Relaxed structures from a DFT study of Sc on La's site in La2O3 (P-3m1)

They can include metastable forms and reference structures, such as a clean host or a free molecule. Learned potentials proposed many of the starting structures, and made any amorphous part.

A periodic cell (La47O72Sc, charge +1, net moment 1 μB), relaxed in HSE06:
120
Lattice="0 13.5758 0 11.757 -6.7879 0 0 -6.7879 -12.2783" pbc="T T T"
O 5.875 -7.928 -11.404
O 9.789 -7.919 -11.39
O 7.813 -4.535 -11.377
O 11.751 -4.511 -11.371
O 1.96 -1.146 -11.374
O 5.888 -1.132 -11.389
O 9.802 -1.139 -11.404
O 3.926 2.278 -11.371
O 7.865 2.252 -11.376
O 0.269 -4.61 -11.256
O 3.661 -4.613 -11.27
O 1.96 5.884 -11.342
Sc 1.964 -5.684 -11.237
La 7.824 -9.055 -10.731
La 11.724 -9.032 -10.741
La 5.829 -5.674 -10.7
La 9.78 -5.646 -10.731
La 7.853 -2.266 -10.732
La 3.953 -2.248 -10.743
La 1.961 1.137 -10.733
La 5.897 1.142 -10.73
La 9.851 1.115 -10.697
La 0.015 4.567 -10.718
La 3.905 4.566 -10.718
O 9.855 -10.224 -9.258
O 5.821 -3.438 -9.258
O 1.96 3.482 -9.254
O 7.825 -6.794 -9.216
O 9.798 -3.398 -9.203
O 1.963 -3.327 -9.155
O 0.015 -0.03 -9.22
O 3.905 -0.028 -9.22
O 7.851 -0.006 -9.216
O 5.879 3.39 -9.202
O 4.117 -6.875 -9.095
O 11.557 -0.09 -9.094
La 9.822 -7.938 -7.701
La 3.965 -4.613 -7.706
La 7.853 -4.543 -7.683
La 11.734 -4.494 -7.695
La 5.852 -1.15 -7.703
La 9.786 -1.137 -7.681
La 1.957 -1.043 -7.673
La 7.823 2.244 -7.683
La 11.712 2.178 -7.705
La 3.942 2.293 -7.696
La 1.959 5.669 -7.73
La 5.89 5.651 -7.681
O 0.043 -2.307 -7.083
O 3.871 -2.309 -7.088
O 1.959 1.171 -7.055
O 1.959 7.92 -7.068
O 5.917 -5.657 -6.985
O 9.81 -5.67 -7.044
O 7.792 -2.29 -7.035
O 5.866 1.117 -7.044
O 9.76 1.132 -6.985
O 0.005 4.519 -7.012
O 3.914 4.519 -7.013
O 7.882 4.497 -7.034
O 9.828 -7.936 -5.272
O 3.928 -4.56 -5.256
O 1.959 -1.101 -5.267
O 5.845 -1.149 -5.275
O 11.749 2.228 -5.256
O 1.96 5.668 -5.263
O 7.859 -4.53 -5.223
O 9.772 -1.142 -5.204
O 0.001 2.267 -5.247
O 3.919 2.267 -5.246
O 7.817 2.257 -5.223
O 5.904 5.647 -5.203
La 5.895 -5.657 -4.568
La 9.813 -5.674 -4.593
La 0.012 -2.297 -4.623
La 3.905 -2.298 -4.624
La 7.803 -2.272 -4.594
La 1.96 1.15 -4.597
La 5.863 1.113 -4.594
La 9.781 1.13 -4.568
La 0.002 4.539 -4.601
La 3.918 4.54 -4.601
La 7.872 4.515 -4.593
La 1.96 7.907 -4.598
O 5.847 -3.38 -3.079
O 0.006 0.014 -3.065
O 3.912 0.013 -3.065
O 1.958 3.398 -3.052
O 9.828 3.407 -3.079
O 1.96 10.213 -3.097
O 9.835 -3.431 -3.018
O 7.773 -0.001 -3.04
O 5.843 3.358 -3.018
O 0.015 6.766 -3.042
O 3.905 6.767 -3.042
O 7.904 6.79 -3.036
La 11.748 -4.502 -1.604
La 1.96 -1.15 -1.616
La 9.787 -1.135 -1.556
La 3.931 2.284 -1.604
La 5.89 5.653 -1.555
La 7.877 -4.536 -1.53
La 5.863 -1.129 -1.547
La 7.801 2.253 -1.531
La 11.747 2.265 -1.534
La 1.96 5.658 -1.54
La 9.814 5.661 -1.546
La 3.93 9.053 -1.535
O 3.877 -2.254 -0.872
O 7.832 -2.27 -0.897
O 11.738 -2.286 -0.857
O 1.959 1.128 -0.946
O 9.785 1.134 -0.898
O 3.938 4.502 -0.859
O 7.846 4.519 -0.897
O 1.96 7.923 -0.88
O 5.892 7.922 -0.897
O 0.042 11.322 -0.873
O 9.866 -5.63 -0.834
O 5.815 1.155 -0.839

A periodic cell (La47O72Sc), relaxed in HSE06:
120
Lattice="0 13.5758 0 11.757 -6.7879 0 0 -6.7879 -12.2783" pbc="T T T"
O 5.891 -7.926 -11.414
O 9.814 -7.932 -11.38
O 0.216 -4.647 -11.355
O 3.705 -4.646 -11.355
O 7.82 -4.537 -11.378
O 1.96 -1.113 -11.412
O 5.864 -1.144 -11.38
O 9.787 -1.139 -11.414
O 0.001 2.287 -11.375
O 3.92 2.288 -11.375
O 7.857 2.25 -11.378
O 1.96 5.913 -11.354
Sc 1.96 -5.651 -11.237
La 7.843 -9.056 -10.735
La 5.828 -5.673 -10.717
La 9.799 -5.658 -10.728
La 0.04 -2.295 -10.72
La 3.88 -2.295 -10.72
La 7.835 -2.269 -10.735
La 1.961 1.143 -10.731
La 5.879 1.13 -10.727
La 9.849 1.114 -10.717
La 0.013 4.581 -10.72
La 3.908 4.581 -10.72
O 9.875 -10.231 -9.262
O 5.803 -3.444 -9.262
O 1.961 3.497 -9.27
O 7.827 -6.79 -9.212
O 11.756 -6.796 -9.219
O 9.801 -3.387 -9.214
O 3.922 -0.007 -9.22
O 7.851 -0.002 -9.212
O 5.877 3.401 -9.214
O 4.106 -6.886 -9.127
O 1.96 -3.181 -9.133
O 11.572 -0.099 -9.127
La 9.807 -7.917 -7.697
La 3.909 -4.535 -7.736
La 7.831 -4.535 -7.69
La 11.743 -4.512 -7.699
La 1.96 -1.145 -7.702
La 5.87 -1.129 -7.696
La 9.805 -1.122 -7.694
La 3.935 2.276 -7.699
La 7.846 2.253 -7.69
La 1.96 5.676 -7.741
La 5.873 5.666 -7.694
La 0.012 9.041 -7.736
O 1.96 1.172 -7.061
O 1.96 7.923 -7.071
O 11.736 -9.059 -7.02
O 9.794 -5.656 -7.04
O 5.883 -5.635 -7.007
O 3.942 -2.271 -7.021
O 7.808 -2.282 -7.041
O 5.883 1.132 -7.04
O 9.794 1.153 -7.007
O 0.015 4.515 -7.02
O 3.906 4.515 -7.02
O 7.869 4.506 -7.041
O 3.909 -4.535 -5.253
O 11.751 -4.527 -5.251
O 3.927 2.261 -5.25
O 1.96 5.675 -5.269
O 0.012 9.041 -5.253
O 9.793 -7.914 -5.249
O 7.84 -4.524 -5.233
O 1.96 -1.125 -5.243
O 5.885 -1.126 -5.249
O 9.79 -1.13 -5.225
O 7.837 2.264 -5.233
O 5.888 5.658 -5.226
La 11.752 -9.06 -4.609
La 9.795 -5.659 -4.593
La 5.871 -5.649 -4.59
La 3.926 -2.272 -4.609
La 7.832 -2.263 -4.594
La 1.96 1.139 -4.627
La 5.882 1.128 -4.592
La 9.807 1.139 -4.59
La 0.012 4.534 -4.608
La 3.909 4.534 -4.608
La 7.846 4.525 -4.595
La 1.96 7.918 -4.603
O 11.753 -6.779 -3.069
O 5.858 -3.382 -3.062
O 3.924 0.008 -3.069
O 1.96 3.404 -3.091
O 9.82 3.406 -3.063
O 0.015 6.775 -3.05
O 3.906 6.774 -3.051
O 1.961 10.207 -3.056
O 9.82 -3.415 -3.047
O 7.809 0.005 -3.04
O 5.857 3.373 -3.046
O 7.868 6.793 -3.04
La 11.741 -4.516 -1.609
La 1.961 -1.141 -1.614
La 5.879 -1.129 -1.553
La 3.936 2.273 -1.609
La 1.96 5.665 -1.553
La 9.799 5.659 -1.553
La 7.85 -4.537 -1.536
La 9.808 -1.137 -1.54
La 7.827 2.251 -1.536
La 5.87 5.651 -1.54
La 0.001 9.065 -1.536
La 3.92 9.065 -1.536
O 1.96 1.137 -0.962
O 9.833 -5.638 -0.869
O 7.845 -2.27 -0.896
O 3.884 -2.24 -0.874
O 5.844 1.15 -0.869
O 9.801 1.131 -0.887
O 0.003 4.491 -0.875
O 3.918 4.491 -0.875
O 7.833 4.518 -0.896
O 1.961 7.933 -0.887
O 5.877 7.918 -0.887
O 0.037 11.336 -0.874

A periodic cell (La47O72Sc, charge +1, net moment 1 μB), relaxed in DD-r2SCAN (22.5% exact exchange):
120
Lattice="0 13.59 0 11.7693 -6.795 0 0 -6.795 -12.2225" pbc="T T T"
O 5.879 -7.928 -11.347
O 9.799 -7.922 -11.333
O 7.82 -4.535 -11.321
O 11.762 -4.511 -11.316
O 1.961 -1.147 -11.312
O 5.893 -1.127 -11.332
O 9.813 -1.132 -11.347
O 3.93 2.284 -11.316
O 7.872 2.259 -11.32
O 1.961 5.892 -11.287
Sc 1.963 -5.691 -11.165
O 0.27 -4.611 -11.2
O 3.657 -4.612 -11.205
La 7.83 -9.058 -10.675
La 11.733 -9.038 -10.686
La 9.79 -5.647 -10.676
La 7.861 -2.263 -10.675
La 3.959 -2.244 -10.687
La 1.962 1.145 -10.677
La 5.901 1.148 -10.676
La 0.014 4.575 -10.664
La 3.908 4.575 -10.664
La 5.832 -5.673 -10.648
La 9.86 1.122 -10.647
O 9.856 -10.226 -9.214
O 7.831 -6.796 -9.174
O 5.836 -3.432 -9.214
O 9.808 -3.39 -9.164
O 0.012 -0.019 -9.178
O 3.91 -0.018 -9.178
O 7.861 -0.001 -9.174
O 5.884 3.405 -9.164
O 1.961 3.476 -9.212
O 4.097 -6.872 -9.058
O 1.962 -3.332 -9.113
O 11.594 -0.078 -9.057
La 9.831 -7.94 -7.672
La 3.967 -4.613 -7.677
La 7.858 -4.542 -7.656
La 11.749 -4.494 -7.668
La 5.86 -1.145 -7.673
La 11.725 2.183 -7.676
La 3.942 2.301 -7.668
La 7.833 2.253 -7.656
La 1.961 5.688 -7.704
La 9.795 -1.135 -7.649
La 1.96 -1.036 -7.645
La 5.896 5.659 -7.649
O 0.046 -2.305 -7.061
O 3.874 -2.306 -7.064
O 5.92 -5.659 -6.961
O 9.819 -5.67 -7.018
O 7.803 -2.286 -7.006
O 5.872 1.125 -7.018
O 9.771 1.136 -6.961
O 1.961 1.177 -7.025
O 0.005 4.53 -6.987
O 3.917 4.53 -6.987
O 7.888 4.509 -7.006
O 1.961 7.94 -7.031
O 9.839 -7.939 -5.245
O 3.934 -4.558 -5.227
O 7.865 -4.53 -5.198
O 1.961 -1.099 -5.238
O 5.851 -1.144 -5.246
O 9.783 -1.137 -5.178
O 11.758 2.237 -5.227
O 0 2.274 -5.218
O 3.922 2.274 -5.218
O 7.826 2.264 -5.198
O 1.961 5.68 -5.235
O 5.908 5.658 -5.178
La 9.822 -5.673 -4.569
La 0.012 -2.293 -4.599
La 3.91 -2.293 -4.599
La 7.814 -2.27 -4.565
La 5.87 1.122 -4.569
La 1.961 1.156 -4.57
La 0.002 4.549 -4.575
La 3.921 4.549 -4.575
La 7.877 4.524 -4.565
La 1.961 7.923 -4.569
La 5.901 -5.659 -4.541
La 9.791 1.136 -4.541
O 5.857 -3.379 -3.061
O 9.834 3.416 -3.061
O 1.961 10.22 -3.081
O 9.837 -3.423 -3.011
O 0.008 0.018 -3.049
O 3.914 0.017 -3.049
O 7.785 0.004 -3.027
O 1.961 3.405 -3.034
O 5.855 3.373 -3.011
O 0.013 6.779 -3.028
O 3.909 6.779 -3.028
O 7.906 6.801 -3.026
La 11.764 -4.505 -1.594
La 1.961 -1.145 -1.61
La 9.795 -1.131 -1.555
La 3.928 2.289 -1.594
La 5.897 5.665 -1.555
La 7.881 -4.533 -1.53
La 5.868 -1.125 -1.546
La 7.811 2.263 -1.531
La 11.76 2.271 -1.534
La 1.961 5.667 -1.535
La 9.824 5.671 -1.545
La 3.932 9.066 -1.534
O 3.882 -2.252 -0.872
O 7.838 -2.266 -0.895
O 11.749 -2.284 -0.856
O 1.961 1.132 -0.933
O 9.795 1.14 -0.898
O 3.942 4.511 -0.857
O 7.854 4.529 -0.895
O 1.961 7.932 -0.878
O 5.897 7.935 -0.898
O 0.041 11.338 -0.872
O 9.874 -5.63 -0.837
O 5.819 1.164 -0.838

A periodic cell (La47O72Sc), relaxed in DD-r2SCAN (22.5% exact exchange):
120
Lattice="0 13.59 0 11.7693 -6.795 0 0 -6.795 -12.2225" pbc="T T T"
O 5.892 -7.932 -11.356
O 1.961 -1.122 -11.352
O 9.8 -1.137 -11.356
O 9.823 -7.94 -11.324
O 0.215 -4.653 -11.294
O 3.707 -4.653 -11.294
O 7.828 -4.542 -11.322
O 5.869 -1.145 -11.324
O 0 2.288 -11.318
O 3.923 2.288 -11.318
O 7.864 2.253 -11.322
O 1.961 5.918 -11.293
Sc 1.961 -5.658 -11.157
La 7.849 -9.065 -10.678
La 5.835 -5.678 -10.664
La 9.807 -5.664 -10.673
La 0.036 -2.3 -10.666
La 3.886 -2.299 -10.666
La 7.843 -2.27 -10.678
La 1.961 1.14 -10.673
La 5.884 1.131 -10.673
La 9.857 1.117 -10.664
La 0.013 4.583 -10.666
La 3.91 4.583 -10.666
O 9.872 -10.234 -9.219
O 7.83 -6.797 -9.174
O 5.819 -3.439 -9.219
O 9.811 -3.386 -9.175
O 0.001 -0.012 -9.178
O 3.922 -0.012 -9.178
O 7.862 -0.002 -9.174
O 5.88 3.409 -9.175
O 1.961 3.485 -9.224
O 4.082 -6.88 -9.084
O 1.961 -3.218 -9.088
O 11.609 -0.085 -9.084
La 9.817 -7.927 -7.668
La 3.904 -4.544 -7.709
La 7.836 -4.538 -7.663
La 11.757 -4.516 -7.671
La 1.961 -1.147 -7.67
La 5.875 -1.132 -7.668
La 9.814 -1.123 -7.662
La 3.935 2.279 -7.671
La 7.855 2.257 -7.663
La 1.961 5.688 -7.712
La 5.878 5.672 -7.662
La 0.018 9.046 -7.709
O 11.748 -9.07 -6.995
O 9.803 -5.661 -7.016
O 5.888 -5.641 -6.983
O 3.943 -2.275 -6.995
O 7.818 -2.282 -7.013
O 5.888 1.134 -7.016
O 1.961 1.168 -7.033
O 9.804 1.154 -6.983
O 0.013 4.521 -6.994
O 3.909 4.52 -6.994
O 7.874 4.513 -7.013
O 1.961 7.93 -7.026
O 9.804 -7.922 -5.22
O 3.913 -4.54 -5.223
O 7.847 -4.528 -5.208
O 11.763 -4.532 -5.223
O 1.961 -1.129 -5.216
O 5.888 -1.127 -5.22
O 9.8 -1.131 -5.2
O 3.929 2.263 -5.223
O 7.845 2.267 -5.208
O 1.961 5.677 -5.235
O 5.892 5.664 -5.2
O 0.009 9.05 -5.223
La 11.764 -9.071 -4.582
La 5.876 -5.655 -4.565
La 9.804 -5.664 -4.569
La 3.928 -2.276 -4.582
La 7.84 -2.265 -4.567
La 1.961 1.138 -4.599
La 5.888 1.131 -4.569
La 9.815 1.14 -4.565
La 0.009 4.538 -4.582
La 3.913 4.538 -4.582
La 7.852 4.53 -4.567
La 1.961 7.926 -4.571
O 0.001 0.01 -3.052
O 3.921 0.01 -3.052
O 1.961 3.398 -3.07
O 5.866 -3.386 -3.047
O 9.823 -3.414 -3.038
O 7.82 0.005 -3.029
O 5.869 3.381 -3.038
O 9.826 3.409 -3.047
O 0.011 6.781 -3.034
O 3.912 6.781 -3.034
O 7.872 6.8 -3.029
O 1.961 10.21 -3.043
La 11.759 -4.524 -1.6
La 1.961 -1.138 -1.605
La 5.883 -1.13 -1.55
La 3.933 2.271 -1.6
La 9.809 5.665 -1.55
La 7.856 -4.54 -1.536
La 9.816 -1.138 -1.539
La 7.835 2.255 -1.536
La 1.961 5.667 -1.548
La 5.876 5.657 -1.539
La 0.001 9.071 -1.534
La 3.922 9.072 -1.534
O 9.842 -5.644 -0.869
O 7.849 -2.271 -0.895
O 3.887 -2.244 -0.873
O 1.961 1.137 -0.943
O 9.809 1.132 -0.887
O 5.85 1.151 -0.869
O 0.001 4.493 -0.873
O 3.921 4.493 -0.873
O 7.843 4.524 -0.895
O 1.961 7.936 -0.885
O 5.883 7.927 -0.887
O 0.035 11.346 -0.873

A periodic cell (La47O72Sc, charge +1, net moment 1 μB), relaxed in r2SCAN:
120
Lattice="0 13.632 0 11.8057 -6.816 0 0 -6.816 -12.2535" pbc="T T T"
O 5.903 -7.954 -11.377
O 9.833 -7.951 -11.362
O 7.846 -4.552 -11.351
O 1.967 -1.131 -11.358
O 5.907 -1.135 -11.362
O 9.838 -1.137 -11.377
O 7.895 2.263 -11.35
O 11.798 -4.524 -11.344
O 3.942 2.292 -11.344
O 1.967 5.913 -11.31
Sc 1.969 -5.704 -11.168
O 0.255 -4.637 -11.229
O 3.683 -4.638 -11.234
La 7.862 -9.09 -10.703
La 11.794 -9.072 -10.702
La 5.858 -5.694 -10.67
La 9.824 -5.671 -10.701
La 3.946 -2.258 -10.702
La 7.879 -2.274 -10.703
La 5.916 1.145 -10.701
La 9.883 1.122 -10.669
La 1.968 1.151 -10.699
La 0.012 4.59 -10.689
La 3.922 4.59 -10.689
O 9.887 -10.258 -9.236
O 7.851 -6.817 -9.198
O 5.853 -3.442 -9.236
O 9.84 -3.4 -9.188
O 0.002 -0.026 -9.205
O 3.933 -0.025 -9.206
O 7.89 -0.001 -9.198
O 5.9 3.416 -9.188
O 1.967 3.487 -9.237
O 4.102 -6.896 -9.086
O 1.968 -3.281 -9.126
O 11.637 -0.082 -9.086
La 9.852 -7.958 -7.69
La 3.955 -4.603 -7.713
La 7.874 -4.551 -7.676
La 11.785 -4.517 -7.694
La 1.966 -1.091 -7.675
La 5.887 -1.142 -7.691
La 9.833 -1.135 -7.671
La 11.785 2.214 -7.713
La 3.955 2.299 -7.694
La 7.866 2.265 -7.676
La 1.967 5.704 -7.729
La 5.907 5.681 -7.671
O 0.016 -2.302 -7.052
O 3.916 -2.303 -7.053
O 1.967 1.156 -7.065
O 1.967 7.959 -7.051
O 5.925 -5.669 -6.986
O 9.843 -5.683 -7.035
O 7.833 -2.289 -7.021
O 5.897 1.133 -7.035
O 9.815 1.147 -6.986
O 0.008 4.539 -7.007
O 3.927 4.539 -7.007
O 7.906 4.527 -7.021
O 1.967 -1.119 -5.259
O 9.859 -7.956 -5.246
O 3.937 -4.568 -5.241
O 7.883 -4.542 -5.211
O 5.88 -1.14 -5.247
O 9.819 -1.139 -5.193
O 11.803 2.248 -5.241
O 0.005 2.274 -5.243
O 3.93 2.274 -5.243
O 7.857 2.274 -5.211
O 1.967 5.694 -5.247
O 5.921 5.677 -5.193
La 5.909 -5.673 -4.559
La 9.848 -5.684 -4.579
La 0.004 -2.3 -4.6
La 3.93 -2.3 -4.601
La 7.844 -2.274 -4.573
La 1.967 1.146 -4.589
La 5.892 1.131 -4.579
La 9.831 1.142 -4.56
La 7.896 4.542 -4.573
La 0.005 4.556 -4.588
La 3.93 4.556 -4.588
La 1.967 7.946 -4.58
O 5.872 -3.389 -3.068
O 0.021 0.022 -3.057
O 3.913 0.021 -3.057
O 9.868 3.427 -3.068
O 1.967 10.258 -3.081
O 9.875 -3.439 -3.026
O 7.811 0.008 -3.03
O 1.967 3.401 -3.05
O 5.866 3.377 -3.026
O 0.015 6.8 -3.035
O 3.92 6.8 -3.035
O 7.929 6.826 -3.029
La 11.804 -4.522 -1.598
La 1.967 -1.142 -1.605
La 5.892 -1.129 -1.55
La 9.834 -1.136 -1.555
La 3.937 2.294 -1.598
La 5.906 5.68 -1.555
La 7.902 -4.553 -1.537
La 7.838 2.264 -1.537
La 11.798 2.281 -1.538
La 1.967 5.691 -1.545
La 9.849 5.688 -1.55
La 3.943 9.097 -1.538
O 3.897 -2.255 -0.873
O 7.865 -2.276 -0.902
O 11.795 -2.297 -0.859
O 1.967 1.142 -0.916
O 9.828 1.142 -0.899
O 3.945 4.52 -0.86
O 7.875 4.54 -0.902
O 1.967 7.965 -0.884
O 5.913 7.958 -0.898
O 0.038 11.377 -0.873
O 9.904 -5.649 -0.839
O 5.838 1.166 -0.841

A periodic cell (La47O72Sc), relaxed in r2SCAN:
120
Lattice="0 13.632 0 11.8057 -6.816 0 0 -6.816 -12.2535" pbc="T T T"
O 5.909 -7.956 -11.385
O 9.853 -7.965 -11.353
O 7.853 -4.556 -11.351
O 1.967 -1.126 -11.38
O 5.888 -1.149 -11.353
O 9.831 -1.14 -11.385
O 7.888 2.26 -11.351
O 0.215 -4.667 -11.321
O 3.72 -4.667 -11.321
O 0 2.295 -11.347
O 3.935 2.295 -11.347
O 1.967 5.935 -11.321
Sc 1.967 -5.676 -11.184
La 7.872 -9.093 -10.704
La 5.854 -5.694 -10.69
La 9.838 -5.682 -10.699
La 0.035 -2.306 -10.692
La 3.9 -2.306 -10.692
La 7.868 -2.277 -10.704
La 1.967 1.143 -10.697
La 5.903 1.134 -10.699
La 9.887 1.122 -10.69
La 0.013 4.596 -10.692
La 3.921 4.596 -10.692
O 9.903 -10.266 -9.244
O 7.854 -6.818 -9.197
O 5.838 -3.45 -9.244
O 9.842 -3.396 -9.198
O 0 -0.014 -9.202
O 3.935 -0.014 -9.202
O 7.887 -0.002 -9.197
O 5.898 3.42 -9.198
O 1.967 3.496 -9.249
O 4.096 -6.902 -9.104
O 1.967 -3.226 -9.107
O 11.644 -0.086 -9.104
La 9.847 -7.952 -7.689
La 3.916 -4.559 -7.732
La 7.861 -4.552 -7.685
La 11.793 -4.53 -7.693
La 1.967 -1.152 -7.691
La 5.893 -1.136 -7.689
La 9.844 -1.127 -7.683
La 3.947 2.286 -7.693
La 7.88 2.264 -7.685
La 1.967 5.706 -7.735
La 5.896 5.689 -7.683
La 0.019 9.073 -7.732
O 1.967 1.171 -7.051
O 11.784 -9.098 -7.012
O 5.906 -5.658 -7
O 9.834 -5.679 -7.034
O 3.956 -2.282 -7.012
O 7.842 -2.289 -7.031
O 5.907 1.137 -7.034
O 9.834 1.158 -7
O 0.014 4.534 -7.012
O 3.921 4.534 -7.012
O 7.898 4.527 -7.031
O 1.967 7.954 -7.046
O 9.834 -7.946 -5.233
O 3.925 -4.554 -5.237
O 7.872 -4.542 -5.221
O 11.799 -4.547 -5.237
O 1.967 -1.133 -5.228
O 5.906 -1.13 -5.233
O 9.83 -1.134 -5.213
O 3.941 2.269 -5.237
O 7.869 2.274 -5.221
O 1.967 5.695 -5.25
O 5.91 5.682 -5.213
O 0.01 9.078 -5.237
La 11.8 -9.1 -4.592
La 5.894 -5.672 -4.575
La 9.834 -5.681 -4.579
La 3.941 -2.284 -4.592
La 7.864 -2.272 -4.577
La 1.967 1.142 -4.609
La 5.906 1.135 -4.579
La 9.846 1.144 -4.575
La 7.876 4.544 -4.577
La 0.01 4.552 -4.592
La 3.925 4.552 -4.592
La 1.967 7.95 -4.581
O 5.883 -3.397 -3.056
O 0.001 0.01 -3.058
O 3.934 0.01 -3.058
O 1.967 3.409 -3.077
O 9.857 3.419 -3.056
O 9.854 -3.425 -3.045
O 7.843 0.005 -3.036
O 5.887 3.391 -3.045
O 0.012 6.802 -3.042
O 3.923 6.802 -3.042
O 7.897 6.821 -3.036
O 1.967 10.241 -3.049
La 11.794 -4.538 -1.606
La 1.967 -1.142 -1.611
La 5.9 -1.133 -1.557
La 3.946 2.278 -1.606
La 1.967 5.685 -1.555
La 9.84 5.683 -1.557
La 7.88 -4.554 -1.542
La 9.846 -1.142 -1.546
La 7.86 2.262 -1.542
La 5.894 5.674 -1.546
La 0.001 9.099 -1.54
La 3.933 9.099 -1.54
O 9.872 -5.661 -0.871
O 3.899 -2.252 -0.875
O 7.873 -2.277 -0.897
O 1.967 1.14 -0.945
O 9.84 1.135 -0.89
O 5.868 1.155 -0.871
O 0.001 4.508 -0.876
O 3.934 4.508 -0.876
O 7.868 4.539 -0.897
O 1.967 7.96 -0.886
O 5.901 7.951 -0.89
O 0.036 11.38 -0.875
